Relaxed crystal structures

NaDyS2 (R-3m), relaxed in r2SCAN+rVV10:
{"group": "R-3m", "cell": {"a": 3.952, "c": 19.693}, "sites": [["Na", "3a", 0, 0, 0], ["Dy", "3b", 0, 0, 0.5], ["S", "6c", 0, 0, 0.2434]]}

DySF (P4/nmm), relaxed in r2SCAN+rVV10:
{"group": "P4/nmm", "origin": 2, "cell": {"a": 3.751, "c": 6.763}, "sites": [["Dy", "2c", 0.25, 0.25, 0.2259], ["S", "2c", 0.25, 0.25, 0.6454], ["F", "2a", 0.75, 0.25, 0]]}

DySBr (Pmmn), relaxed in r2SCAN+rVV10:
{"group": "Pmmn", "origin": 2, "cell": {"a": 4.048, "b": 5.35, "c": 7.995}, "sites": [["Dy", "2b", 0.25, 0.75, 0.1414], ["S", "2a", 0.25, 0.25, 0.0886], ["Br", "2a", 0.25, 0.25, 0.6164]]}

Dy2H4S (R-3m), relaxed in r2SCAN+rVV10:
{"group": "R-3m", "cell": {"a": 3.694, "c": 20.7}, "sites": [["S", "3a", 0, 0, 0], ["Dy", "6c", 0, 0, 0.2438], ["H", "6c", 0, 0, 0.1374], ["H", "6c", 0, 0, 0.4328]]}

Dy6H8S5 (R-3m), relaxed in r2SCAN+rVV10:
{"group": "R-3m", "cell": {"a": 3.723, "c": 64.943}, "sites": [["S", "3a", 0, 0, 0], ["S", "6c", 0, 0, 0.0569], ["S", "6c", 0, 0, 0.1137], ["Dy", "6c", 0, 0, 0.3049], ["Dy", "6c", 0, 0, 0.4186], ["Dy", "6c", 0, 0, 0.1912], ["H", "6c", 0, 0, 0.3618], ["H", "6c", 0, 0, 0.248], ["H", "6c", 0, 0, 0.4786], ["H", "6c", 0, 0, 0.1573]]}

DyS2 (P21/c), relaxed in r2SCAN+rVV10:
{"group": "P2_1/c", "cell": {"a": 7.847, "b": 3.878, "c": 7.791, "beta": 90.07}, "sites": [["Dy", "4e", 0.2748, 0.2865, 0.129], ["S", "4e", 0.6313, 0.2607, 0.1254], ["S", "4e", 0.003, 0.8362, 0.1113]]}

Dy9H11S8 (R-3m), relaxed in r2SCAN+rVV10:
{"group": "R-3m", "cell": {"a": 11.105, "c": 22.583}, "sites": [["Dy", "18h", 0.1094, 0.8906, 0.0867], ["Dy", "18h", 0.4422, 0.5578, 0.0798], ["Dy", "18h", 0.778, 0.222, 0.0835], ["H", "18h", 0.2225, 0.7775, 0.0831], ["H", "18h", 0.5547, 0.4453, 0.0826], ["H", "18h", 0.8895, 0.1105, 0.0845], ["H", "6c", 0, 0, 0.0491], ["H", "6c", 0, 0, 0.4512], ["S", "18f", 0.3279, 0, 0], ["S", "18g", 0.3285, 0, 0.5], ["S", "6c", 0, 0, 0.3297], ["S", "6c", 0, 0, 0.1706]]}

Dy5S4F7 (I4/mmm), relaxed in r2SCAN+rVV10:
{"group": "I4/mmm", "cell": {"a": 3.728, "c": 33.243}, "sites": [["Dy", "2a", 0, 0, 0], ["Dy", "4e", 0, 0, 0.4086], ["Dy", "4e", 0, 0, 0.2038], ["S", "4e", 0, 0, 0.118], ["S", "4e", 0, 0, 0.3227], ["F", "2b", 0, 0, 0.5], ["F", "8g", 0, 0.5, 0.046], ["F", "4d", 0, 0.5, 0.25]]}

Dy7S6F9 (C2/m), no spin, relaxed in r2SCAN+rVV10:
{"group": "C2/m", "cell": {"a": 5.297, "b": 46.833, "c": 5.297, "beta": 90.02}, "sites": [["Dy", "4i", 0.2323, 0, 0.2323], ["Dy", "8j", 0.2494, 0.355, 0.7494], ["Dy", "8j", 0.2493, 0.4343, 0.2507], ["Dy", "8j", 0.2498, 0.2104, 0.7502], ["S", "8j", 0.2459, 0.4157, 0.7459], ["S", "8j", 0.2484, 0.1264, 0.7516], ["S", "8j", 0.2498, 0.271, 0.7499], ["F", "4g", 0, 0.0382, 0], ["F", "4g", 0, 0.1778, 0], ["F", "4g", 0, 0.3223, 0], ["F", "4g", 0, 0.4678, 0], ["F", "4h", 0, 0.0322, 0.5], ["F", "4h", 0, 0.1777, 0.5], ["F", "4h", 0, 0.3224, 0.5], ["F", "4h", 0, 0.4711, 0.5], ["F", "4i", 0.1942, 0, 0.8058]]}

Dy9S8F11 (C2/m), relaxed in r2SCAN+rVV10:
{"group": "C2/m", "cell": {"a": 5.299, "b": 60.361, "c": 5.299, "beta": 90.02}, "sites": [["Dy", "4i", 0.2323, 0, 0.2323], ["Dy", "8j", 0.7493, 0.051, 0.2507], ["Dy", "8j", 0.7494, 0.1125, 0.7494], ["Dy", "8j", 0.2498, 0.1632, 0.7502], ["Dy", "8j", 0.25, 0.2247, 0.25], ["S", "8j", 0.7458, 0.0654, 0.7458], ["S", "8j", 0.2484, 0.0981, 0.7516], ["S", "8j", 0.7499, 0.1776, 0.7499], ["S", "8j", 0.2499, 0.2102, 0.7501], ["F", "4g", 0, 0.0297, 0], ["F", "4g", 0, 0.475, 0], ["F", "4h", 0, 0.025, 0.5], ["F", "4h", 0, 0.4776, 0.5], ["F", "4g", 0, 0.1379, 0], ["F", "4g", 0, 0.3622, 0], ["F", "4h", 0, 0.1378, 0.5], ["F", "4h", 0, 0.3622, 0.5], ["F", "4g", 0, 0.25, 0], ["F", "4h", 0, 0.25, 0.5], ["F", "4i", 0.1941, 0, 0.806]]}

Dy9S8F11 (P63/mmc), relaxed in r2SCAN+rVV10:
{"group": "P6_3/mmc", "cell": {"a": 3.891, "c": 67.071}, "sites": [["Dy", "4f", "1/3", "2/3", 0.0249], ["Dy", "4e", 0, 0, 0.0814], ["Dy", "4f", "1/3", "2/3", 0.1376], ["Dy", "4e", 0, 0, 0.1938], ["Dy", "2c", "1/3", "2/3", 0.25], ["S", "4f", "1/3", "2/3", 0.9467], ["S", "4f", "1/3", "2/3", 0.8905], ["S", "4f", "1/3", "2/3", 0.8343], ["S", "4f", "1/3", "2/3", 0.7781], ["F", "4f", "1/3", "2/3", 0.9913], ["F", "4e", 0, 0, 0.0225], ["F", "4f", "1/3", "2/3", 0.0813], ["F", "4e", 0, 0, 0.1376], ["F", "4f", "1/3", "2/3", 0.1938], ["F", "2b", 0, 0, 0.25]]}

Dy9S8F11 (Imm2), relaxed in r2SCAN+rVV10:
{"group": "Imm2", "cell": {"a": 3.736, "b": 60.262, "c": 3.755}, "sites": [["Dy", "2a", 0, 0, 0.04], ["Dy", "4d", 0, 0.4495, -0.02], ["Dy", "4d", 0, 0.1122, -0.0179], ["Dy", "4d", 0, 0.337, -0.018], ["Dy", "4d", 0, 0.2246, -0.018], ["S", "4d", 0, 0.0651, -0.0188], ["S", "4d", 0, 0.4022, -0.018], ["S", "4d", 0, 0.1775, -0.018], ["S", "4d", 0, 0.2899, -0.018], ["F", "2b", 0, 0.5, 0.9281], ["F", "4d", 0, 0.4745, 0.4623], ["F", "4d", 0, 0.0255, 0.488], ["F", "4d", 0, 0.1377, 0.4821], ["F", "4d", 0, 0.3624, 0.482], ["F", "4d", 0, 0.25, 0.482]]}
